Relaxed structures: P63/mcm Y5Si3(10-10) on Fm-3m Cu(110)

1 cell of Y5Si3(10-10) on 6 of Cu(110), with [0001] along [1-1-1]; the film is strained by +3.6% and −3.1% in the plane and −0.2% along its normal. The learned potential PET-MAD placed the film on the substrate, for up to three pairs of terminations. DFT then relaxed up to 6 Å on each side of the interface, with the rest of the substrate held and the rest of the film rigid, and the same atoms of each slab alone.

The interface (60 Cu, 12 Si and 20 Y atoms), relaxed in r2SCAN+rVV10:
92
Lattice="5.0479 3.5694 0 -5.0479 7.1388 0 0 0 40.32" pbc="T T F"
Cu -1.258 1.783 7.423
Cu 1.266 1.783 7.423
Cu -3.782 5.352 7.423
Cu -1.258 5.352 7.423
Cu 1.266 5.352 7.423
Cu -1.258 8.921 7.423
Cu -2.52 3.568 8.558
Cu 0.004 3.568 8.558
Cu 2.528 3.568 8.558
Cu -5.044 7.137 8.558
Cu -2.52 7.137 8.558
Cu 0.004 7.137 8.558
Cu -1.257 1.785 9.856
Cu 1.267 1.785 9.856
Cu -3.781 5.354 9.856
Cu -1.257 5.354 9.856
Cu 1.267 5.354 9.856
Cu -1.257 8.924 9.856
Cu 0.001 0 11.091
Cu -2.523 3.569 11.091
Cu 0.001 3.569 11.091
Cu 2.525 3.569 11.091
Cu -2.523 7.139 11.091
Cu 0.001 7.139 11.091
Cu -1.262 1.785 12.329
Cu 1.262 1.785 12.329
Cu -3.786 5.354 12.329
Cu -1.262 5.354 12.329
Cu 1.262 5.354 12.329
Cu -1.262 8.924 12.329
Cu 0.003 3.574 13.604
Cu 2.517 3.582 13.593
Cu 5.044 3.573 13.555
Cu -2.524 7.134 13.555
Cu 0.002 7.127 13.597
Cu 2.517 7.136 13.605
Cu 1.258 1.78 14.821
Cu -1.25 5.34 14.837
Cu 3.764 5.368 14.834
Cu -1.266 8.925 14.807
Cu 1.257 8.927 14.824
Cu 1.255 5.359 14.902
Cu 4.997 3.579 16.004
Cu -2.482 7.132 16.001
Cu 0.003 3.533 16.13
Cu -2.537 3.603 16.134
Cu 2.478 3.551 16.113
Cu 0.026 7.163 16.131
Cu 1.225 1.613 17.308
Cu 3.674 5.342 17.335
Cu -1.172 5.352 17.338
Cu -3.754 5.519 17.305
Cu -1.273 8.932 17.292
Cu 1.249 5.371 17.511
Cu 4.863 3.552 18.5
Cu -2.336 7.143 18.488
Cu -0.001 3.306 18.609
Cu 2.359 3.335 18.602
Cu -2.545 3.825 18.643
Cu 0.141 7.434 18.649
Y -0.672 5.375 20.247
Y 3.263 5.292 20.265
Y -1.332 8.928 20.649
Y -3.748 6.951 20.819
Si 1.007 3.089 20.937
Si 1.468 7.498 20.969
Si 4.08 4.007 22.797
Si -1.53 6.64 22.793
Y -1.304 3.571 23.192
Y 1.274 5.285 23.189
Y 1.863 1.749 23.741
Y 0.579 8.851 23.769
Si 0.554 3.606 25.602
Y 3.795 4.384 25.602
Y -1.303 6.233 25.599
Si 1.941 7.013 25.6
Y 1.891 1.72 27.392
Y 0.601 8.894 27.391
Y -1.28 3.524 28.021
Y 1.247 5.307 28.018
Si 4.041 4.028 28.426
Si -1.55 6.583 28.426
Si 0.955 3.049 30.174
Si 1.545 7.566 30.176
Y -3.804 7.095 30.379
Y -1.273 8.871 30.388
Y -0.644 5.308 31.047
Y 3.142 5.307 31.047
Si 4.394 3.528 32.716
Si -1.903 7.072 32.721
Y 1.522 2.234 32.937
Y 0.973 8.382 32.941

The strained slab of P63/mcm Y5Si3(10-10) alone (12 Si and 20 Y atoms), relaxed in r2SCAN+rVV10:
32
Lattice="5.0479 3.5694 0 -5.0479 7.1388 0 0 0 25.92" pbc="T T F"
Y 3.208 5.274 6.616
Y -0.66 5.389 6.615
Y -3.786 7.048 7.126
Y -1.322 8.916 7.106
Si 0.909 3.07 7.334
Si 1.541 7.524 7.334
Si 4.066 4.02 9.125
Si -1.549 6.621 9.123
Y -1.294 3.55 9.51
Y 1.263 5.288 9.519
Y 1.878 1.712 10.134
Y 0.584 8.888 10.132
Si 0.547 3.605 11.947
Y 3.789 4.383 11.947
Y -1.309 6.232 11.944
Si 1.935 7.012 11.945
Y 1.885 1.719 13.736
Y 0.595 8.893 13.736
Y -1.286 3.523 14.366
Y 1.241 5.306 14.363
Si 4.035 4.027 14.771
Si -1.556 6.582 14.771
Si 0.949 3.048 16.518
Si 1.539 7.565 16.521
Y -3.81 7.093 16.724
Y -1.279 8.87 16.733
Y -0.65 5.307 17.392
Y 3.136 5.306 17.392
Si 4.388 3.527 19.061
Si -1.909 7.071 19.066
Y 1.516 2.232 19.282
Y 0.967 8.381 19.285

The interface (60 Cu, 12 Si and 20 Y atoms), relaxed in r2SCAN+rVV10:
92
Lattice="5.0479 3.5694 0 -5.0479 7.1388 0 0 0 40.32" pbc="T T F"
Cu -1.258 1.783 7.339
Cu 1.266 1.783 7.339
Cu -3.782 5.352 7.339
Cu -1.258 5.352 7.339
Cu 1.266 5.352 7.339
Cu -1.258 8.921 7.339
Cu -2.52 3.568 8.474
Cu 0.004 3.568 8.474
Cu 2.528 3.568 8.474
Cu -5.044 7.137 8.474
Cu -2.52 7.137 8.474
Cu 0.004 7.137 8.474
Cu -1.257 1.785 9.771
Cu 1.267 1.785 9.771
Cu -3.781 5.354 9.771
Cu -1.257 5.354 9.771
Cu 1.267 5.354 9.771
Cu -1.257 8.924 9.771
Cu 0.001 0 11.006
Cu -2.523 3.569 11.006
Cu 0.001 3.569 11.006
Cu 2.525 3.569 11.006
Cu -2.523 7.139 11.006
Cu 0.001 7.139 11.006
Cu -1.262 1.785 12.245
Cu 1.262 1.785 12.245
Cu -3.786 5.354 12.245
Cu -1.262 5.354 12.245
Cu 1.262 5.354 12.245
Cu -1.262 8.924 12.245
Cu -2.525 3.573 13.501
Cu 0.001 3.573 13.504
Cu 2.525 3.569 13.499
Cu 5.043 3.57 13.499
Cu -2.529 7.136 13.504
Cu -0.003 7.135 13.501
Cu -1.264 1.789 14.747
Cu -1.268 8.919 14.747
Cu 1.258 1.785 14.757
Cu -1.266 5.354 14.757
Cu 1.261 5.363 14.773
Cu 1.254 8.914 14.772
Cu -0.002 3.587 16.004
Cu 2.511 3.591 15.987
Cu -2.535 7.121 16.004
Cu -0.008 7.144 16.004
Cu 2.52 7.133 16.004
Cu 0.001 10.686 15.987
Cu -1.235 1.78 17.242
Cu -1.305 8.928 17.242
Cu 1.254 1.784 17.271
Cu -1.269 5.354 17.29
Cu 1.229 5.395 17.337
Cu 1.28 8.882 17.336
Cu 4.991 3.544 18.431
Cu 2.564 3.594 18.431
Cu -2.442 3.491 18.482
Cu 0.018 3.539 18.493
Cu -2.56 7.168 18.494
Cu -0.099 7.217 18.483
Si 1.412 4.13 20.303
Si -3.955 6.574 20.302
Y -1.271 5.353 20.443
Y -0.72 1.762 20.759
Y -1.822 8.943 20.761
Y 1.253 7.136 20.917
Si -1.863 3.665 23
Y 1.238 4.365 23.016
Y -3.781 6.339 23.016
Si -0.681 7.04 22.999
Y -0.649 1.769 24.786
Y -1.894 8.935 24.787
Y -1.27 5.352 25.4
Y 1.25 7.138 25.403
Si 1.534 4.059 25.836
Si -4.076 6.644 25.837
Si -1.553 3.076 27.421
Si -0.991 7.629 27.423
Y 1.251 1.783 27.858
Y 3.776 3.567 27.856
Y -3.149 5.327 28.476
Y 0.604 5.377 28.479
Y -1.304 2.718 30.245
Y -1.242 7.982 30.247
Si 1.913 3.526 30.278
Si -4.457 7.177 30.279
Y -3.128 5.287 32.23
Y 0.576 5.402 32.244
Y 1.251 1.786 32.608
Y 3.776 3.565 32.614
Si -1.456 2.937 33.032
Si -1.084 7.763 33.029

The strained slab of P63/mcm Y5Si3(10-10) alone (12 Si and 20 Y atoms), relaxed in r2SCAN+rVV10:
32
Lattice="5.0479 3.5694 0 -5.0479 7.1388 0 0 0 25.92" pbc="T T F"
Si 1.41 4.217 6.538
Si -3.969 6.473 6.538
Y -1.276 5.357 7.037
Y 1.255 7.13 7.027
Y -0.592 1.722 7.345
Y -1.942 8.986 7.343
Si -1.949 3.629 9.333
Y 1.305 4.384 9.328
Y -3.85 6.318 9.328
Si -0.594 7.076 9.333
Y -0.628 1.762 11.099
Y -1.918 8.94 11.098
Y -1.271 5.352 11.731
Y 1.25 7.138 11.734
Si 1.534 4.059 12.167
Si -4.077 6.644 12.168
Si -1.554 3.075 13.752
Si -0.992 7.629 13.754
Y 1.251 1.782 14.189
Y 3.775 3.567 14.187
Y -3.15 5.327 14.807
Y 0.604 5.377 14.809
Y -1.305 2.718 16.576
Si 1.913 3.526 16.609
Si -4.457 7.176 16.61
Y -1.243 7.982 16.578
Y -3.128 5.287 18.561
Y 0.575 5.401 18.575
Y 1.251 1.785 18.939
Y 3.775 3.564 18.945
Si -1.457 2.937 19.363
Si -1.084 7.762 19.36

The interface (60 Cu, 12 Si and 20 Y atoms), relaxed in r2SCAN+rVV10:
92
Lattice="5.0479 3.5694 0 -5.0479 7.1388 0 0 0 38.4" pbc="T T F"
Cu -1.258 1.783 6.618
Cu 1.266 1.783 6.618
Cu -3.782 5.352 6.618
Cu -1.258 5.352 6.618
Cu 1.266 5.352 6.618
Cu -1.258 8.921 6.618
Cu -2.52 3.568 7.753
Cu 0.004 3.568 7.753
Cu 2.528 3.568 7.753
Cu -5.044 7.137 7.753
Cu -2.52 7.137 7.753
Cu 0.004 7.137 7.753
Cu -1.257 1.785 9.05
Cu 1.267 1.785 9.05
Cu -3.781 5.354 9.05
Cu -1.257 5.354 9.05
Cu 1.267 5.354 9.05
Cu -1.257 8.924 9.05
Cu 0.001 0 10.285
Cu -2.523 3.569 10.285
Cu 0.001 3.569 10.285
Cu 2.525 3.569 10.285
Cu -2.523 7.139 10.285
Cu 0.001 7.139 10.285
Cu -1.262 1.785 11.523
Cu 1.262 1.785 11.523
Cu -3.786 5.354 11.523
Cu -1.262 5.354 11.523
Cu 1.262 5.354 11.523
Cu -1.262 8.924 11.523
Cu -2.519 3.575 12.774
Cu 0 3.57 12.76
Cu 2.519 3.565 12.768
Cu -2.525 7.138 12.79
Cu -0.01 7.152 12.79
Cu 0.009 10.695 12.79
Cu -1.254 1.773 13.993
Cu 1.268 1.786 14.04
Cu -1.27 5.352 14.044
Cu 1.252 5.371 13.994
Cu -1.276 8.946 14.057
Cu 1.276 8.897 14.06
Cu -0.001 3.57 15.206
Cu 2.558 3.644 15.274
Cu -4.969 7.093 15.311
Cu -2.525 7.138 15.297
Cu 2.487 7.059 15.3
Cu -0.081 7.186 15.313
Cu -0.977 1.784 16.43
Cu 0.971 5.356 16.431
Cu 1.397 1.897 16.555
Cu -1.402 5.245 16.56
Cu 1.227 8.831 16.646
Cu -1.23 9.02 16.648
Cu 2.544 4.105 17.666
Cu 2.499 6.554 17.719
Cu -2.524 7.145 17.709
Cu -0.008 3.566 17.905
Cu -4.969 7.107 18.001
Cu -0.079 7.168 17.999
Si -0.843 1.795 19.221
Si 0.826 5.329 19.222
Y 2.459 2.206 19.31
Y -2.479 4.947 19.3
Y -4.505 7.149 21.078
Y -0.561 7.13 21.074
Y -0.01 3.571 21.513
Y 2.515 5.354 21.724
Si 2.784 2.24 22.102
Si -2.801 4.898 22.096
Si -0.277 1.306 23.673
Si 0.259 5.832 23.673
Y -2.533 7.137 24.113
Y -0.008 8.922 24.111
Y -1.885 3.547 24.741
Y 1.87 3.59 24.739
Y -0.033 0.925 26.529
Si -3.224 5.436 26.531
Y 0.017 6.214 26.532
Si -1.836 8.843 26.529
Y -1.894 3.559 28.318
Y 1.877 3.579 28.318
Y -2.527 7.138 28.938
Y -0.009 8.925 28.944
Si -0.296 1.31 29.369
Si 0.285 5.828 29.367
Si 2.816 2.243 31.091
Si -2.831 4.889 31.088
Y -0.012 3.577 31.342
Y 2.52 5.348 31.323
Y -0.597 7.104 31.841
Y -4.445 7.184 31.841

The strained slab of P63/mcm Y5Si3(10-10) alone (12 Si and 20 Y atoms), relaxed in r2SCAN+rVV10:
32
Lattice="5.0479 3.5694 0 -5.0479 7.1388 0 0 0 25.92" pbc="T T F"
Y 2.229 3.085 6.565
Y -2.256 4.054 6.565
Si -0.644 1.782 6.842
Si 0.616 5.357 6.844
Y -0.633 7.122 8.556
Y -4.444 7.154 8.554
Y -0.013 3.567 9.177
Y 2.508 5.357 9.183
Si 2.807 2.259 9.354
Si -2.833 4.881 9.354
Si -0.289 1.282 11.15
Si 0.257 5.855 11.151
Y -2.539 7.139 11.557
Y -0.015 8.923 11.555
Y -1.891 3.548 12.185
Y 1.864 3.591 12.183
Y -0.039 0.926 13.973
Si -3.231 5.437 13.975
Y 0.011 6.215 13.976
Si -1.843 8.844 13.973
Y -1.9 3.56 15.762
Y 1.871 3.58 15.762
Y -2.533 7.14 16.381
Y -0.015 8.927 16.387
Si -0.302 1.312 16.813
Si 0.279 5.829 16.811
Si 2.81 2.244 18.535
Si -2.837 4.89 18.532
Y -0.018 3.579 18.786
Y 2.514 5.349 18.767
Y -0.604 7.105 19.285
Y -4.451 7.186 19.285
